Relaxed surfaces of Mn3NiGe3 (Pnma)

Miller indices refer to the conventional cell with roughly a = 6.9 Å, b = 5.4 Å, c = 11.9 Å. A slab's termination, or an adsorbate's site, needn't be the most stable one. Unless it was free, the lattice is the bulk crystal's, which may come from another functional.

A (101) slab with H added as an adsorbate (48 Ge, 1 H, 48 Mn and 16 Ni atoms, net moment 145.9 μB), relaxed in RPBE with the first 56 atoms held:
113
Lattice="10.6054 0 0 0 13.4813 0 0 0 24.2439" pbc="T T F"
Ge 3.977 2.425 5.893
Ge 9.28 2.425 5.893
Ge 1.326 4.119 5.862
Ge 6.628 4.119 5.862
Mn 2.659 6.458 5.906
Mn 5.295 6.458 5.906
Mn 7.962 6.458 5.906
Mn 10.598 6.458 5.906
Ni 3.977 11.2 6.019
Ni 9.28 11.2 6.019
Ge 1.326 11.324 6.019
Ge 6.628 11.324 6.019
Mn 2.663 13.469 6.127
Mn 5.291 13.469 6.127
Mn 7.966 13.469 6.127
Mn 10.594 13.469 6.127
Ge 3.977 8.698 6.22
Ge 9.28 8.698 6.22
Ge 1.326 7.979 7.529
Ge 6.628 7.979 7.529
Ni 1.326 5.586 7.917
Ni 6.628 5.586 7.917
Mn 0.018 10.126 7.894
Mn 2.634 10.126 7.894
Mn 5.32 10.126 7.894
Mn 7.936 10.126 7.894
Ni 3.977 1.116 7.997
Ni 9.28 1.116 7.997
Mn 0.01 3.349 7.958
Mn 2.641 3.349 7.958
Mn 5.313 3.349 7.958
Mn 7.944 3.349 7.958
Ge 3.977 5.545 7.965
Ge 9.28 5.545 7.965
Ge 1.326 1.124 8.056
Ge 6.628 1.124 8.056
Ge 3.977 12.207 8.279
Ge 9.28 12.207 8.279
Ni 1.326 8.937 9.766
Ge 3.977 8.938 9.807
Ni 6.628 8.937 9.766
Ge 9.28 8.938 9.807
Mn 2.662 6.681 9.858
Mn 5.292 6.681 9.858
Mn 7.965 6.681 9.858
Mn 10.594 6.681 9.858
Ge 1.326 11.36 9.858
Ge 6.628 11.36 9.858
Mn 0.013 0.012 10.019
Mn 2.639 0.012 10.019
Mn 5.315 0.012 10.019
Mn 7.941 0.012 10.019
Ge 3.977 2.483 9.957
Ge 9.28 2.483 9.957
Ge 1.326 4.394 10.003
Ge 6.628 4.394 10.003
Ge 3.981 5.699 11.74
Ge 9.276 5.699 11.74
Mn 2.663 10.088 11.726
Mn 5.286 10.074 11.735
Mn 7.971 10.074 11.735
Mn 10.594 10.088 11.726
Ge 1.326 7.605 11.784
Ge 6.628 7.61 11.791
Ge 1.326 1.156 11.941
Ge 6.628 1.163 11.926
Mn 0.011 3.415 11.885
Mn 2.64 3.415 11.885
Mn 5.314 3.411 11.885
Mn 7.943 3.411 11.885
Ge 3.979 12.216 11.891
Ge 9.278 12.216 11.891
Ni 3.967 1.157 11.973
Ni 9.289 1.157 11.973
Ge 1.326 11.361 13.492
Ge 6.628 11.37 13.467
Ni 1.326 8.968 13.731
Ge 3.952 8.982 13.714
Ge 9.305 8.982 13.714
Ge 1.326 4.538 13.785
Ni 3.98 4.508 13.828
Ni 9.276 4.508 13.828
Ge 6.628 4.551 13.782
Mn 2.661 6.737 13.784
Mn 10.596 6.737 13.784
Mn 5.29 6.753 13.796
Mn 7.967 6.753 13.796
Ni 6.628 8.981 13.754
Mn 5.293 13.467 13.834
Mn 7.963 13.467 13.834
Mn 2.662 13.443 13.852
Mn 10.595 13.443 13.852
Ge 3.969 2.113 14.209
Ge 9.288 2.113 14.209
Ge 1.326 1.379 15.535
Ge 6.628 1.387 15.525
Mn 5.311 10.074 15.649
Mn 7.946 10.074 15.649
Mn 0.028 10.096 15.663
Mn 2.623 10.096 15.663
Ge 3.996 12.235 15.665
Ge 9.261 12.235 15.665
Ni 6.628 12.354 15.708
Mn 0.008 3.626 15.843
Mn 2.644 3.626 15.843
Mn 5.31 3.627 15.84
Mn 7.947 3.627 15.84
Ge 1.326 7.666 15.833
Ni 1.326 12.398 15.778
Ge 3.97 5.966 15.886
Ge 9.287 5.966 15.886
Ge 6.628 7.662 15.858
H 1.326 10.995 16.684

A (101) slab with H added as an adsorbate (48 Ge, 1 H, 48 Mn and 16 Ni atoms, net moment 145.4 μB), relaxed in RPBE with the first 56 atoms held:
113
Lattice="10.6054 0 0 0 13.4813 0 0 0 24.2439" pbc="T T F"
Ge 3.977 2.425 5.893
Ge 9.28 2.425 5.893
Ge 1.326 4.119 5.862
Ge 6.628 4.119 5.862
Mn 2.659 6.458 5.906
Mn 5.295 6.458 5.906
Mn 7.962 6.458 5.906
Mn 10.598 6.458 5.906
Ni 3.977 11.2 6.019
Ni 9.28 11.2 6.019
Ge 1.326 11.324 6.019
Ge 6.628 11.324 6.019
Mn 2.663 13.469 6.127
Mn 5.291 13.469 6.127
Mn 7.966 13.469 6.127
Mn 10.594 13.469 6.127
Ge 3.977 8.698 6.22
Ge 9.28 8.698 6.22
Ge 1.326 7.979 7.529
Ge 6.628 7.979 7.529
Ni 1.326 5.586 7.917
Ni 6.628 5.586 7.917
Mn 0.018 10.126 7.894
Mn 2.634 10.126 7.894
Mn 5.32 10.126 7.894
Mn 7.936 10.126 7.894
Ni 3.977 1.116 7.997
Ni 9.28 1.116 7.997
Mn 0.01 3.349 7.958
Mn 2.641 3.349 7.958
Mn 5.313 3.349 7.958
Mn 7.944 3.349 7.958
Ge 3.977 5.545 7.965
Ge 9.28 5.545 7.965
Ge 1.326 1.124 8.056
Ge 6.628 1.124 8.056
Ge 3.977 12.207 8.279
Ge 9.28 12.207 8.279
Ni 1.326 8.937 9.766
Ge 3.977 8.938 9.807
Ni 6.628 8.937 9.766
Ge 9.28 8.938 9.807
Mn 2.662 6.681 9.858
Mn 5.292 6.681 9.858
Mn 7.965 6.681 9.858
Mn 10.594 6.681 9.858
Ge 1.326 11.36 9.858
Ge 6.628 11.36 9.858
Mn 0.013 0.012 10.019
Mn 2.639 0.012 10.019
Mn 5.315 0.012 10.019
Mn 7.941 0.012 10.019
Ge 3.977 2.483 9.957
Ge 9.28 2.483 9.957
Ge 1.326 4.394 10.003
Ge 6.628 4.394 10.003
Ge 3.971 5.698 11.743
Ge 9.285 5.698 11.743
Mn 2.667 10.086 11.722
Mn 5.292 10.077 11.724
Mn 7.965 10.077 11.724
Mn 10.59 10.086 11.722
Ge 1.326 7.599 11.788
Ge 6.628 7.616 11.782
Ge 1.326 1.159 11.93
Ge 6.628 1.163 11.939
Mn 0.01 3.41 11.878
Mn 2.641 3.41 11.878
Mn 5.312 3.419 11.891
Mn 7.945 3.419 11.891
Ge 3.992 12.216 11.876
Ge 9.265 12.216 11.876
Ni 3.98 1.166 11.988
Ni 9.277 1.166 11.988
Ge 1.326 11.352 13.469
Ge 6.628 11.378 13.459
Ni 1.326 8.97 13.736
Ge 3.976 8.967 13.686
Ni 6.628 8.98 13.747
Ge 9.28 8.967 13.686
Ni 3.964 4.503 13.836
Ge 6.628 4.544 13.79
Ni 9.293 4.503 13.836
Ge 1.326 4.556 13.751
Mn 2.662 6.742 13.8
Mn 5.295 6.741 13.77
Mn 7.962 6.741 13.77
Mn 10.594 6.742 13.8
Mn 2.671 13.423 13.819
Mn 10.585 13.423 13.819
Mn 5.285 13.463 13.858
Mn 7.972 13.463 13.858
Ge 3.944 2.115 14.245
Ge 9.313 2.115 14.245
Ge 1.326 1.385 15.451
Ge 6.628 1.392 15.542
Mn 0.013 10.1 15.614
Mn 2.638 10.1 15.614
Mn 5.314 10.102 15.618
Mn 7.943 10.102 15.618
Ge 3.97 12.247 15.715
Ge 9.287 12.247 15.715
Ni 1.326 12.371 15.713
Ni 6.628 12.366 15.723
Mn 0.047 3.667 15.846
Mn 2.604 3.667 15.846
Ge 1.326 7.684 15.847
Ge 6.628 7.661 15.843
Mn 5.313 3.635 15.853
Mn 7.944 3.635 15.853
Ge 3.995 5.976 15.88
Ge 9.261 5.976 15.88
H 1.326 4.164 16.939

A (101) slab with S added as an adsorbate (48 Ge, 48 Mn, 16 Ni and 1 S atoms, net moment 145 μB), relaxed in RPBE with the first 56 atoms held:
113
Lattice="10.6054 0 0 0 13.4813 0 0 0 24.2439" pbc="T T F"
Ge 3.977 2.425 5.893
Ge 9.28 2.425 5.893
Ge 1.326 4.119 5.862
Ge 6.628 4.119 5.862
Mn 2.659 6.458 5.906
Mn 5.295 6.458 5.906
Mn 7.962 6.458 5.906
Mn 10.598 6.458 5.906
Ni 3.977 11.2 6.019
Ni 9.28 11.2 6.019
Ge 1.326 11.324 6.019
Ge 6.628 11.324 6.019
Mn 2.663 13.469 6.127
Mn 5.291 13.469 6.127
Mn 7.966 13.469 6.127
Mn 10.594 13.469 6.127
Ge 3.977 8.698 6.22
Ge 9.28 8.698 6.22
Ge 1.326 7.979 7.529
Ge 6.628 7.979 7.529
Ni 1.326 5.586 7.917
Ni 6.628 5.586 7.917
Mn 0.018 10.126 7.894
Mn 2.634 10.126 7.894
Mn 5.32 10.126 7.894
Mn 7.936 10.126 7.894
Ni 3.977 1.116 7.997
Ni 9.28 1.116 7.997
Mn 0.01 3.349 7.958
Mn 2.641 3.349 7.958
Mn 5.313 3.349 7.958
Mn 7.944 3.349 7.958
Ge 3.977 5.545 7.965
Ge 9.28 5.545 7.965
Ge 1.326 1.124 8.056
Ge 6.628 1.124 8.056
Ge 3.977 12.207 8.279
Ge 9.28 12.207 8.279
Ni 1.326 8.937 9.766
Ge 3.977 8.938 9.807
Ni 6.628 8.937 9.766
Ge 9.28 8.938 9.807
Mn 2.662 6.681 9.858
Mn 5.292 6.681 9.858
Mn 7.965 6.681 9.858
Mn 10.594 6.681 9.858
Ge 1.326 11.36 9.858
Ge 6.628 11.36 9.858
Mn 0.013 0.012 10.019
Mn 2.639 0.012 10.019
Mn 5.315 0.012 10.019
Mn 7.941 0.012 10.019
Ge 3.977 2.483 9.957
Ge 9.28 2.483 9.957
Ge 1.326 4.394 10.003
Ge 6.628 4.394 10.003
Ge 3.988 5.685 11.729
Ge 9.268 5.685 11.729
Mn 2.657 10.091 11.747
Mn 5.284 10.054 11.745
Mn 7.973 10.054 11.745
Mn 10.6 10.091 11.747
Ge 1.326 7.625 11.775
Ge 6.628 7.619 11.8
Ge 1.326 1.151 11.939
Ge 6.628 1.166 11.915
Mn 0.012 3.411 11.882
Mn 2.64 3.411 11.882
Mn 5.315 3.409 11.886
Mn 7.941 3.409 11.886
Ge 3.988 12.209 11.89
Ge 9.269 12.209 11.89
Ni 3.965 1.155 11.966
Ni 9.292 1.155 11.966
Ge 6.628 11.365 13.463
Ge 1.326 11.335 13.576
Mn 2.661 6.725 13.734
Mn 10.595 6.725 13.734
Ge 3.937 8.993 13.746
Ge 9.32 8.993 13.746
Ge 1.326 4.528 13.777
Ni 3.98 4.506 13.825
Ni 9.277 4.506 13.825
Ge 6.628 4.557 13.78
Mn 5.285 6.757 13.795
Mn 7.971 6.757 13.795
Ni 1.326 8.943 13.772
Ni 6.628 8.988 13.784
Mn 2.664 13.437 13.837
Mn 10.593 13.437 13.837
Mn 5.3 13.473 13.814
Mn 7.956 13.473 13.814
Ge 3.971 2.109 14.201
Ge 9.286 2.109 14.201
Ge 1.326 1.375 15.523
Ge 6.628 1.378 15.517
Ge 4 12.211 15.61
Ge 9.256 12.211 15.61
Mn 0.06 10.041 15.741
Mn 2.591 10.041 15.741
Mn 5.299 10.045 15.699
Mn 7.958 10.045 15.699
Ni 6.628 12.339 15.686
Mn 0.008 3.614 15.835
Mn 2.643 3.614 15.835
Mn 5.308 3.622 15.834
Mn 7.948 3.622 15.834
Ge 1.326 7.535 15.833
Ni 1.326 12.44 15.832
Ge 3.947 5.965 15.874
Ge 9.31 5.965 15.874
Ge 6.628 7.643 15.867
S 1.326 10.874 17.435

A (101) slab with S added as an adsorbate (48 Ge, 48 Mn, 16 Ni and 1 S atoms, net moment 144.3 μB), relaxed in RPBE with the first 56 atoms held:
113
Lattice="10.6054 0 0 0 13.4813 0 0 0 24.2439" pbc="T T F"
Ge 3.977 2.425 5.893
Ge 9.28 2.425 5.893
Ge 1.326 4.119 5.862
Ge 6.628 4.119 5.862
Mn 2.659 6.458 5.906
Mn 5.295 6.458 5.906
Mn 7.962 6.458 5.906
Mn 10.598 6.458 5.906
Ni 3.977 11.2 6.019
Ni 9.28 11.2 6.019
Ge 1.326 11.324 6.019
Ge 6.628 11.324 6.019
Mn 2.663 13.469 6.127
Mn 5.291 13.469 6.127
Mn 7.966 13.469 6.127
Mn 10.594 13.469 6.127
Ge 3.977 8.698 6.22
Ge 9.28 8.698 6.22
Ge 1.326 7.979 7.529
Ge 6.628 7.979 7.529
Ni 1.326 5.586 7.917
Ni 6.628 5.586 7.917
Mn 0.018 10.126 7.894
Mn 2.634 10.126 7.894
Mn 5.32 10.126 7.894
Mn 7.936 10.126 7.894
Ni 3.977 1.116 7.997
Ni 9.28 1.116 7.997
Mn 0.01 3.349 7.958
Mn 2.641 3.349 7.958
Mn 5.313 3.349 7.958
Mn 7.944 3.349 7.958
Ge 3.977 5.545 7.965
Ge 9.28 5.545 7.965
Ge 1.326 1.124 8.056
Ge 6.628 1.124 8.056
Ge 3.977 12.207 8.279
Ge 9.28 12.207 8.279
Ni 1.326 8.937 9.766
Ge 3.977 8.938 9.807
Ni 6.628 8.937 9.766
Ge 9.28 8.938 9.807
Mn 2.662 6.681 9.858
Mn 5.292 6.681 9.858
Mn 7.965 6.681 9.858
Mn 10.594 6.681 9.858
Ge 1.326 11.36 9.858
Ge 6.628 11.36 9.858
Mn 0.013 0.012 10.019
Mn 2.639 0.012 10.019
Mn 5.315 0.012 10.019
Mn 7.941 0.012 10.019
Ge 3.977 2.483 9.957
Ge 9.28 2.483 9.957
Ge 1.326 4.394 10.003
Ge 6.628 4.394 10.003
Ge 3.971 5.688 11.737
Ge 9.286 5.688 11.737
Mn 2.667 10.085 11.723
Mn 5.291 10.075 11.722
Mn 7.965 10.075 11.722
Mn 10.59 10.085 11.723
Ge 1.326 7.6 11.785
Ge 6.628 7.616 11.776
Ge 1.326 1.157 11.928
Ge 6.628 1.162 11.94
Mn 0.014 3.41 11.879
Mn 2.637 3.41 11.879
Mn 5.313 3.418 11.896
Mn 7.944 3.418 11.896
Ge 3.998 12.212 11.87
Ge 9.259 12.212 11.87
Ni 3.983 1.165 11.987
Ni 9.274 1.165 11.987
Ge 1.326 11.334 13.47
Ge 6.628 11.383 13.454
Ni 1.326 8.953 13.745
Ge 3.975 8.959 13.681
Ni 6.628 8.983 13.733
Ge 9.282 8.959 13.681
Ge 1.326 4.526 13.797
Ni 3.947 4.502 13.838
Ge 6.628 4.541 13.802
Ni 9.309 4.502 13.838
Mn 2.663 6.734 13.793
Mn 5.296 6.736 13.76
Mn 7.96 6.736 13.76
Mn 10.594 6.734 13.793
Mn 2.676 13.405 13.804
Mn 10.58 13.405 13.804
Mn 5.282 13.468 13.863
Mn 7.974 13.468 13.863
Ge 3.931 2.119 14.24
Ge 9.326 2.119 14.24
Ge 1.326 1.379 15.391
Ge 6.628 1.401 15.532
Mn 0.012 10.086 15.616
Mn 2.639 10.086 15.616
Mn 5.315 10.094 15.611
Mn 7.942 10.094 15.611
Ge 3.966 12.237 15.705
Ge 9.29 12.237 15.705
Ni 1.326 12.364 15.703
Ni 6.628 12.361 15.717
Ge 6.628 7.67 15.821
Mn 0.045 3.626 15.915
Mn 2.606 3.626 15.915
Mn 5.298 3.641 15.856
Mn 7.959 3.641 15.856
Ge 3.987 5.972 15.878
Ge 9.269 5.972 15.878
Ge 1.326 7.648 15.857
S 1.326 4.237 17.619

A (101) slab (48 Ge, 48 Mn and 16 Ni atoms, net moment 146.5 μB), relaxed in RPBE with the first 56 atoms held:
112
Lattice="10.6054 0 0 0 13.4813 0 0 0 24.2439" pbc="T T F"
Ge 3.977 2.425 5.893
Ge 9.28 2.425 5.893
Ge 1.326 4.119 5.862
Ge 6.628 4.119 5.862
Mn 2.659 6.458 5.906
Mn 5.295 6.458 5.906
Mn 7.962 6.458 5.906
Mn 10.598 6.458 5.906
Ni 3.977 11.2 6.019
Ni 9.28 11.2 6.019
Ge 1.326 11.324 6.019
Ge 6.628 11.324 6.019
Mn 2.663 13.469 6.127
Mn 5.291 13.469 6.127
Mn 7.966 13.469 6.127
Mn 10.594 13.469 6.127
Ge 3.977 8.698 6.22
Ge 9.28 8.698 6.22
Ge 1.326 7.979 7.529
Ge 6.628 7.979 7.529
Ni 1.326 5.586 7.917
Ni 6.628 5.586 7.917
Mn 0.018 10.126 7.894
Mn 2.634 10.126 7.894
Mn 5.32 10.126 7.894
Mn 7.936 10.126 7.894
Ni 3.977 1.116 7.997
Ni 9.28 1.116 7.997
Mn 0.01 3.349 7.958
Mn 2.641 3.349 7.958
Mn 5.313 3.349 7.958
Mn 7.944 3.349 7.958
Ge 3.977 5.545 7.965
Ge 9.28 5.545 7.965
Ge 1.326 1.124 8.056
Ge 6.628 1.124 8.056
Ge 3.977 12.207 8.279
Ge 9.28 12.207 8.279
Ni 1.326 8.937 9.766
Ge 3.977 8.938 9.807
Ni 6.628 8.937 9.766
Ge 9.28 8.938 9.807
Mn 2.662 6.681 9.858
Mn 5.292 6.681 9.858
Mn 7.965 6.681 9.858
Mn 10.594 6.681 9.858
Ge 1.326 11.36 9.858
Ge 6.628 11.36 9.858
Mn 0.013 0.012 10.019
Mn 2.639 0.012 10.019
Mn 5.315 0.012 10.019
Mn 7.941 0.012 10.019
Ge 3.977 2.483 9.957
Ge 9.28 2.483 9.957
Ge 1.326 4.394 10.003
Ge 6.628 4.394 10.003
Ge 3.975 5.698 11.739
Ge 9.282 5.698 11.739
Mn 2.664 10.082 11.728
Mn 5.291 10.086 11.726
Mn 7.966 10.086 11.726
Mn 10.593 10.082 11.728
Ge 1.326 7.611 11.788
Ge 6.628 7.612 11.785
Ge 1.326 1.161 11.936
Ge 6.628 1.159 11.937
Mn 0.012 3.415 11.887
Mn 2.639 3.415 11.887
Mn 5.312 3.414 11.886
Mn 7.944 3.414 11.886
Ge 3.975 12.217 11.89
Ge 9.281 12.217 11.89
Ni 3.975 1.159 11.977
Ni 9.281 1.159 11.977
Ge 1.326 11.368 13.471
Ge 6.628 11.368 13.474
Ni 1.326 8.972 13.749
Ge 3.976 8.973 13.691
Ni 6.628 8.977 13.747
Ge 9.281 8.973 13.691
Ge 1.326 4.547 13.788
Ni 3.977 4.512 13.83
Ge 6.628 4.549 13.776
Ni 9.28 4.512 13.83
Mn 2.664 6.743 13.79
Mn 5.294 6.746 13.781
Mn 7.963 6.746 13.781
Mn 10.593 6.743 13.79
Mn 5.287 13.453 13.85
Mn 7.969 13.453 13.85
Mn 2.668 13.454 13.85
Mn 10.589 13.454 13.85
Ge 3.975 2.117 14.217
Ge 9.282 2.117 14.217
Ge 1.326 1.395 15.548
Ge 6.628 1.395 15.534
Mn 0.013 10.113 15.614
Mn 2.638 10.113 15.614
Mn 5.316 10.099 15.626
Mn 7.94 10.099 15.626
Ge 3.982 12.251 15.721
Ge 9.274 12.251 15.721
Ni 1.326 12.383 15.724
Ni 6.628 12.374 15.729
Mn 5.314 3.642 15.839
Mn 7.942 3.642 15.839
Mn 0.005 3.643 15.85
Mn 2.647 3.643 15.85
Ge 3.995 5.983 15.887
Ge 9.262 5.983 15.887
Ge 1.326 7.669 15.853
Ge 6.628 7.661 15.851
